Relaxed structures from a DFT study of Nb on Si's site at the Frank partial of vacancy type in Si (Fd-3m)

They can include metastable forms and reference structures, such as a clean host or a free molecule. Learned potentials proposed many of the starting structures, and made any amorphous part.

The defect in the perfect supercell (NbSi575, charge -1), relaxed in r2SCAN with forces of up to 0.21 eV/Å left:
576
Lattice="20.0042 -18.8602 0 20.0042 18.8602 0 0 0 15.3993" pbc="T T T"
Si 22.223 -13.363 -0.001
Si 24.446 -12.571 0
Si 11.116 -10.228 -0.001
Si 17.777 -10.229 -0.001
Si 24.448 -10.214 0.002
Si 13.337 -9.438 -0.001
Si 19.998 -9.436 0.001
Si 26.669 -9.414 0.007
Si 13.338 -7.078 -0.001
Si 19.996 -7.077 0.002
Si 26.646 -7.057 0.017
Si 8.898 -6.287 0
Si 15.558 -6.288 0
Si 22.217 -6.289 0.004
Si 28.869 -6.325 0.049
Si 35.61 -3.962 0.005
Si 8.896 -3.928 0
Si 15.557 -3.929 0
Si 22.211 -3.931 0.001
Si 4.455 -3.14 0.001
Si 11.117 -3.138 -0.001
Si 17.777 -3.139 0
Si 24.429 -3.144 0.008
Si 4.45 -0.781 0
Si 11.115 -0.778 -0.001
Si 17.777 -0.78 0
Si 24.442 -0.786 0.001
Si 31.101 -0.838 0.005
Si 6.672 0.009 0
Si 13.336 0.011 -0.001
Si 20.001 0.002 0
Si 26.663 0.005 0.001
Si 6.674 2.369 0
Si 20.002 2.36 -0.001
Si 26.667 2.36 0
Si 22.226 3.144 0
Si 8.896 3.164 -0.001
Si 15.556 3.165 -0.001
Si 8.9 5.526 -0.002
Si 22.229 5.502 -0.001
Si 28.896 5.491 -0.001
Si 17.785 6.295 -0.001
Si 24.452 6.287 -0.001
Si 24.455 8.644 -0.001
Si 17.789 8.65 -0.001
Si 20.013 9.432 0
Si 26.678 9.429 -0.001
Si 20.021 11.789 0.001
Si 26.68 11.788 0
Si 15.621 12.558 0.04
Si 22.242 12.575 0.001
Si 22.238 14.932 0.001
Si 17.806 15.708 0.007
Si 28.922 -3.894 0.098
Si 18.887 -15.728 1.923
Si 18.889 -13.37 1.924
Si 25.563 -13.353 1.924
Si 14.446 -12.591 1.921
Si 21.11 -12.579 1.925
Si 14.447 -10.23 1.923
Si 21.11 -10.221 1.926
Si 27.792 -10.201 1.925
Si 10.007 -9.436 1.923
Si 16.667 -9.439 1.924
Si 23.331 -9.433 1.927
Si 30.017 -9.411 1.925
Si 10.008 -7.077 1.924
Si 16.667 -7.079 1.925
Si 23.321 -7.076 1.934
Si 30.041 -7.057 1.935
Si 12.228 -6.288 1.924
Si 18.887 -6.288 1.927
Si 25.537 -6.286 1.94
Si 32.263 -6.259 1.903
Si 5.565 -3.927 1.926
Si 12.226 -3.928 1.924
Si 18.884 -3.928 1.927
Si 25.515 -3.934 1.94
Si 32.231 -3.912 1.893
Si 34.469 -3.171 1.915
Si 7.787 -3.139 1.925
Si 14.447 -3.139 1.924
Si 21.105 -3.143 1.928
Si 27.724 -3.135 1.942
Si 1.108 -0.789 1.922
Si 7.784 -0.78 1.925
Si 14.446 -0.779 1.924
Si 21.109 -0.785 1.926
Si 27.776 -0.778 1.923
Si 34.447 -0.815 1.913
Si 3.332 0.001 1.923
Si 10.005 0.011 1.924
Si 16.666 0.011 1.924
Si 23.332 0 1.926
Si 30.004 -0.013 1.915
Si 36.666 -0.018 1.921
Si 30.001 2.344 1.924
Si 36.67 2.34 1.922
Si 3.333 2.359 1.923
Si 10.005 2.371 1.923
Si 16.666 2.371 1.923
Si 23.336 2.358 1.925
Si 5.556 3.149 1.924
Si 18.892 3.148 1.924
Si 25.558 3.145 1.924
Si 32.231 3.11 1.912
Si 12.227 3.162 1.921
Si 12.229 5.523 1.92
Si 18.894 5.505 1.924
Si 25.562 5.501 1.925
Si 32.231 5.473 1.918
Si 7.782 6.301 1.924
Si 14.441 6.341 1.908
Si 21.118 6.288 1.924
Si 27.786 6.283 1.923
Si 21.122 8.645 1.925
Si 27.788 8.64 1.923
Si 14.431 8.714 1.889
Si 16.68 9.427 1.929
Si 23.345 9.431 1.924
Si 16.714 11.773 1.949
Si 23.35 11.789 1.926
Si 18.924 12.571 1.936
Si 25.572 12.575 1.925
Si 18.912 14.926 1.932
Si 21.129 15.715 1.929
Si 20.003 -16.508 3.849
Si 22.225 -15.718 3.85
Si 15.557 -13.372 3.849
Si 22.227 -13.36 3.85
Si 17.779 -12.581 3.85
Si 24.449 -12.571 3.85
Si 11.117 -10.229 3.847
Si 13.338 -9.438 3.848
Si 13.336 -7.078 3.849
Si 8.9 -6.288 3.849
Si 15.556 -6.289 3.849
Si 8.898 -3.928 3.85
Si 15.554 -3.929 3.85
Si 28.906 -3.928 3.827
Si 35.577 -3.934 3.849
Si 11.118 -3.138 3.849
Si 31.132 -3.142 3.829
Si 4.447 -0.783 3.849
Si 11.115 -0.779 3.849
Si 31.114 -0.789 3.843
Si 37.785 -0.794 3.847
Si 6.669 0.005 3.849
Si 13.336 0.011 3.849
Si 19.998 0.002 3.849
Si 26.665 0.001 3.849
Si 33.343 -0.018 3.842
Si 33.34 2.339 3.846
Si 6.67 2.363 3.849
Si 13.335 2.371 3.847
Si 20.001 2.359 3.849
Si 26.67 2.358 3.848
Si 22.224 3.145 3.849
Si 28.895 3.14 3.847
Si 35.561 3.13 3.847
Si 8.892 3.154 3.849
Si 15.553 3.169 3.844
Si 8.894 5.512 3.849
Si 15.551 5.532 3.837
Si 22.228 5.502 3.849
Si 28.895 5.496 3.849
Si 11.118 6.298 3.849
Si 24.451 6.289 3.849
Si 31.122 6.271 3.845
Si 24.456 8.645 3.849
Si 11.122 8.654 3.846
Si 26.679 9.429 3.849
Si 13.342 9.452 3.845
Si 13.342 11.806 3.839
Si 26.684 11.787 3.848
Si 20.003 18.855 3.849
Si 17.778 -10.223 3.85
Si 24.451 -10.213 3.85
Si 20 -9.433 3.851
Si 26.675 -9.424 3.85
Si 19.994 -7.075 3.854
Si 26.679 -7.067 3.85
Si 22.215 -6.288 3.857
Si 28.907 -6.283 3.851
Si 22.208 -3.93 3.858
Si 4.455 -3.141 3.852
Si 17.773 -3.137 3.851
Si 24.424 -3.142 3.865
Si 17.774 -0.777 3.851
Si 24.441 -0.785 3.853
Si 17.784 6.287 3.851
Si 17.787 8.64 3.852
Si 20.011 9.43 3.85
Si 20.027 11.787 3.857
Si 15.574 12.571 3.851
Si 22.245 12.574 3.854
Si 22.24 14.931 3.853
Si 17.793 15.71 3.853
Si 27.787 -3.143 5.746
Si 18.89 -15.723 5.775
Si 18.891 -13.365 5.775
Si 25.562 -13.355 5.775
Si 14.447 -12.584 5.774
Si 21.113 -12.575 5.775
Si 14.447 -10.225 5.775
Si 21.114 -10.217 5.775
Si 27.788 -10.208 5.775
Si 10.009 -9.439 5.774
Si 16.667 -9.436 5.775
Si 23.338 -9.43 5.775
Si 10.009 -7.079 5.774
Si 16.663 -7.077 5.776
Si 23.338 -7.072 5.777
Si 30.015 -7.064 5.778
Si 12.229 -6.289 5.775
Si 18.882 -6.287 5.777
Si 25.564 -6.286 5.776
Si 32.24 -6.276 5.775
Si 5.568 -3.927 5.775
Si 12.226 -3.928 5.775
Si 18.879 -3.928 5.778
Si 25.561 -3.929 5.774
Si 32.23 -3.922 5.767
Si 34.461 -3.155 5.774
Si 7.788 -3.14 5.775
Si 14.447 -3.139 5.775
Si 21.098 -3.141 5.779
Si 1.112 -0.788 5.775
Si 7.782 -0.781 5.775
Si 14.445 -0.779 5.774
Si 21.107 -0.784 5.775
Si 27.784 -0.785 5.77
Si 34.451 -0.798 5.772
Si 3.334 0.001 5.775
Si 10.003 0.008 5.775
Si 16.664 0.017 5.775
Si 23.33 0.003 5.775
Si 30.007 -0.002 5.769
Si 36.674 -0.01 5.774
Si 36.672 2.347 5.774
Si 3.334 2.358 5.775
Si 10.003 2.367 5.775
Si 16.662 2.379 5.774
Si 23.335 2.36 5.775
Si 30.004 2.354 5.772
Si 5.557 3.147 5.775
Si 18.892 3.144 5.775
Si 25.558 3.146 5.771
Si 32.231 3.129 5.773
Si 12.226 3.155 5.775
Si 12.227 5.513 5.775
Si 18.894 5.498 5.774
Si 25.562 5.503 5.773
Si 32.23 5.487 5.774
Si 7.781 6.295 5.775
Si 14.448 6.305 5.774
Si 21.118 6.286 5.774
Si 27.787 6.284 5.774
Si 21.122 8.643 5.774
Si 27.788 8.642 5.774
Si 14.449 8.661 5.774
Si 10.008 9.439 5.771
Si 16.677 9.432 5.775
Si 23.346 9.43 5.774
Si 16.679 11.789 5.775
Si 23.359 11.788 5.774
Si 18.904 12.572 5.775
Si 25.578 12.574 5.774
Si 18.903 14.929 5.778
Si 21.125 15.715 5.777
Si 20.002 -16.508 7.701
Si 22.224 -15.718 7.701
Si 15.557 -13.372 7.7
Si 22.226 -13.36 7.7
Si 17.779 -12.581 7.7
Si 24.449 -12.571 7.7
Si 11.117 -10.229 7.702
Si 17.779 -10.223 7.7
Si 24.451 -10.213 7.701
Si 13.338 -9.439 7.701
Si 20 -9.433 7.7
Si 26.674 -9.424 7.7
Si 13.336 -7.078 7.701
Si 19.997 -7.074 7.699
Si 26.677 -7.067 7.703
Si 8.9 -6.288 7.7
Si 15.556 -6.288 7.702
Si 22.218 -6.288 7.698
Si 28.906 -6.291 7.707
Si 8.897 -3.928 7.7
Si 15.554 -3.928 7.702
Si 22.216 -3.93 7.697
Si 28.919 -3.936 7.654
Si 35.565 -3.935 7.707
Si 4.457 -3.141 7.699
Si 11.117 -3.139 7.7
Si 17.774 -3.138 7.703
Si 24.437 -3.141 7.692
Si 31.135 -3.137 7.699
Si 4.447 -0.783 7.701
Si 11.115 -0.779 7.7
Si 17.775 -0.777 7.7
Si 24.442 -0.784 7.698
Si 31.114 -0.785 7.695
Si 37.783 -0.794 7.702
Si 6.67 0.005 7.7
Si 13.336 0.008 7.7
Si 20 0.002 7.702
Si 26.663 0.006 7.688
Si 33.343 -0.016 7.702
Si 33.339 2.341 7.701
Si 6.67 2.363 7.7
Si 13.337 2.367 7.7
Si 20.002 2.359 7.701
Si 26.669 2.362 7.695
Si 22.225 3.144 7.701
Si 28.896 3.138 7.7
Si 35.561 3.13 7.701
Si 8.892 3.153 7.7
Si 15.554 3.168 7.705
Si 8.893 5.512 7.7
Si 15.552 5.531 7.71
Si 22.229 5.501 7.7
Si 28.896 5.495 7.699
Si 11.116 6.302 7.7
Si 17.785 6.287 7.697
Si 24.452 6.287 7.699
Si 31.122 6.27 7.703
Si 17.789 8.639 7.695
Si 24.456 8.644 7.698
Si 11.118 8.661 7.699
Si 20.012 9.43 7.698
Si 26.679 9.429 7.7
Si 13.34 9.453 7.702
Si 13.336 11.806 7.712
Si 20.03 11.786 7.691
Si 26.683 11.787 7.7
Si 15.569 12.569 7.7
Si 22.248 12.574 7.694
Si 22.242 14.931 7.698
Si 17.786 15.709 7.701
Si 20.001 18.855 7.701
Si 27.746 -3.113 9.517
Si 18.886 -15.728 9.627
Si 18.889 -13.37 9.626
Si 25.562 -13.354 9.626
Si 14.446 -12.591 9.628
Si 21.11 -12.578 9.626
Si 14.447 -10.23 9.627
Si 21.112 -10.22 9.625
Si 27.787 -10.203 9.627
Si 10.007 -9.436 9.625
Si 16.668 -9.439 9.626
Si 23.334 -9.43 9.625
Si 30.008 -9.407 9.621
Si 10.008 -7.077 9.625
Si 16.668 -7.078 9.626
Si 23.328 -7.072 9.622
Si 30.024 -7.049 9.644
Si 12.227 -6.288 9.626
Si 18.889 -6.288 9.626
Si 25.548 -6.288 9.62
Si 5.566 -3.927 9.625
Si 12.226 -3.928 9.626
Si 18.889 -3.928 9.626
Si 25.538 -3.933 9.62
Si 32.217 -3.915 9.645
Si 34.46 -3.165 9.642
Si 7.787 -3.14 9.625
Si 14.445 -3.139 9.626
Si 21.113 -3.144 9.627
Si 1.108 -0.789 9.628
Si 7.784 -0.78 9.625
Si 14.445 -0.78 9.625
Si 21.112 -0.786 9.626
Si 27.777 -0.763 9.614
Si 34.443 -0.812 9.631
Si 3.332 0.001 9.626
Si 10.004 0.011 9.626
Si 16.666 0.011 9.626
Si 23.335 -0.001 9.627
Si 30.007 -0.011 9.625
Si 36.666 -0.018 9.63
Si 30.002 2.344 9.626
Si 36.668 2.339 9.628
Si 3.333 2.358 9.626
Si 10.005 2.371 9.626
Si 16.666 2.371 9.626
Si 23.337 2.357 9.625
Si 5.556 3.149 9.626
Si 18.892 3.148 9.625
Si 25.56 3.144 9.623
Si 32.231 3.11 9.636
Si 12.228 3.158 9.624
Si 12.231 5.517 9.623
Si 18.894 5.505 9.625
Si 25.562 5.5 9.623
Si 32.231 5.474 9.63
Si 7.781 6.299 9.625
Si 14.441 6.339 9.639
Si 21.118 6.289 9.624
Si 27.787 6.282 9.625
Si 21.123 8.645 9.623
Si 27.788 8.64 9.625
Si 16.683 9.427 9.617
Si 23.346 9.431 9.623
Si 16.719 11.773 9.596
Si 23.351 11.789 9.623
Si 18.927 12.571 9.611
Si 25.572 12.575 9.624
Si 18.91 14.926 9.62
Si 21.128 15.715 9.621
Si 32.253 -6.263 9.653
Si 14.434 8.712 9.656
Si 11.116 -10.227 11.549
Si 13.337 -9.438 11.55
Si 26.665 -9.419 11.546
Si 13.337 -7.078 11.55
Si 8.898 -6.287 11.55
Si 28.866 -6.27 11.545
Si 15.557 -3.929 11.549
Si 28.739 -3.879 11.463
Si 4.455 -3.14 11.549
Si 17.777 -3.139 11.549
Si 31.08 -0.853 11.547
Si 4.45 -0.781 11.55
Si 17.777 -0.78 11.55
Si 6.672 0.008 11.549
Si 20.001 0.002 11.55
Si 6.673 2.368 11.55
Si 13.337 2.371 11.55
Si 20.003 2.36 11.549
Si 26.67 2.357 11.546
Si 22.226 3.144 11.549
Si 22.229 5.502 11.549
Si 11.127 6.313 11.545
Si 17.785 6.295 11.549
Si 24.452 6.287 11.548
Si 24.455 8.644 11.548
Si 11.147 8.676 11.529
Si 17.789 8.651 11.549
Si 20.013 9.432 11.548
Si 26.678 9.429 11.549
Si 20.021 11.789 11.547
Si 26.68 11.787 11.549
Si 15.629 12.556 11.504
Si 22.241 12.574 11.548
Si 22.238 14.932 11.548
Si 17.802 15.707 11.544
Si 19.998 -16.514 11.552
Si 22.221 -15.72 11.552
Si 15.552 -13.391 11.553
Si 22.222 -13.364 11.551
Si 17.772 -12.592 11.552
Si 24.445 -12.572 11.55
Si 17.776 -10.231 11.551
Si 24.446 -10.215 11.55
Si 19.998 -9.437 11.551
Si 19.999 -7.077 11.551
Si 26.654 -7.062 11.55
Si 15.558 -6.289 11.55
Si 22.221 -6.29 11.551
Si 35.605 -3.963 11.553
Si 8.896 -3.928 11.55
Si 22.226 -3.931 11.552
Si 31.134 -3.221 11.625
Si 11.116 -3.138 11.55
Si 24.453 -3.145 11.56
Si 11.115 -0.778 11.55
Si 24.448 -0.787 11.552
Si 37.775 -0.805 11.557
Si 33.312 -0.084 11.569
Si 13.336 0.011 11.55
Si 26.669 -0.001 11.552
Si 33.331 2.291 11.563
Si 28.896 3.134 11.552
Si 35.546 3.104 11.556
Si 8.895 3.163 11.55
Si 15.556 3.164 11.55
Si 8.9 5.525 11.55
Si 15.556 5.526 11.551
Si 28.896 5.491 11.55
Si 31.12 6.273 11.55
Si 13.336 9.566 11.591
Si 13.366 11.965 11.636
Si 19.993 18.852 11.555
Nb 30.166 -4.69 13.419
Si 18.856 -15.766 13.474
Si 18.873 -13.396 13.475
Si 25.563 -13.35 13.474
Si 14.445 -12.589 13.474
Si 21.098 -12.593 13.475
Si 14.447 -10.229 13.474
Si 21.105 -10.23 13.475
Si 27.776 -10.191 13.475
Si 10.007 -9.436 13.474
Si 16.667 -9.438 13.475
Si 23.329 -9.437 13.476
Si 10.007 -7.077 13.474
Si 16.667 -7.078 13.475
Si 23.327 -7.078 13.478
Si 29.991 -7.119 13.515
Si 12.228 -6.288 13.474
Si 18.888 -6.288 13.475
Si 25.547 -6.291 13.483
Si 32.624 -5.473 13.456
Si 5.565 -3.926 13.474
Si 12.227 -3.928 13.474
Si 18.887 -3.929 13.473
Si 25.55 -3.939 13.494
Si 34.333 -3.513 13.483
Si 7.786 -3.139 13.474
Si 14.447 -3.139 13.474
Si 21.108 -3.143 13.473
Si 27.747 -3.111 13.453
Si 34.344 -1.046 13.474
Si 1.113 -0.788 13.474
Si 7.784 -0.779 13.474
Si 14.447 -0.78 13.474
Si 21.111 -0.785 13.474
Si 27.786 -0.771 13.48
Si 36.577 -0.123 13.475
Si 3.336 0.002 13.474
Si 10.005 0.012 13.474
Si 16.667 0.011 13.474
Si 23.333 0 13.474
Si 30.014 -0.018 13.48
Si 30.005 2.336 13.475
Si 36.631 2.267 13.475
Si 3.336 2.36 13.475
Si 10.006 2.372 13.474
Si 16.667 2.371 13.474
Si 23.336 2.358 13.474
Si 18.893 3.148 13.474
Si 25.559 3.143 13.472
Si 32.227 3.118 13.475
Si 5.559 3.151 13.475
Si 12.227 3.163 13.474
Si 12.231 5.524 13.473
Si 18.895 5.505 13.474
Si 25.562 5.5 13.473
Si 32.23 5.478 13.474
Si 7.782 6.307 13.475
Si 14.447 6.327 13.473
Si 21.119 6.289 13.474
Si 27.786 6.282 13.474
Si 21.122 8.646 13.474
Si 27.788 8.64 13.474
Si 14.448 8.691 13.473
Si 10.015 9.41 13.453
Si 16.683 9.444 13.473
Si 23.345 9.431 13.473
Si 16.691 11.798 13.473
Si 23.35 11.789 13.474
Si 18.913 12.572 13.474
Si 25.571 12.575 13.474
Si 18.91 14.928 13.475
Si 21.128 15.715 13.474
Si 31.171 -3.173 15.342
Si 13.356 11.971 15.305
Si 19.998 -16.513 15.397
Si 22.221 -15.72 15.398
Si 15.555 -13.385 15.395
Si 17.774 -12.589 15.398
Si 37.775 -0.804 15.392
Si 33.323 -0.069 15.376
Si 33.341 2.302 15.385
Si 13.337 2.37 15.397
Si 28.895 3.134 15.397
Si 35.553 3.113 15.394
Si 15.556 5.526 15.396
Si 11.124 6.323 15.395
Si 31.12 6.273 15.398
Si 11.14 8.69 15.396
Si 13.334 9.57 15.352
Si 19.993 18.853 15.394
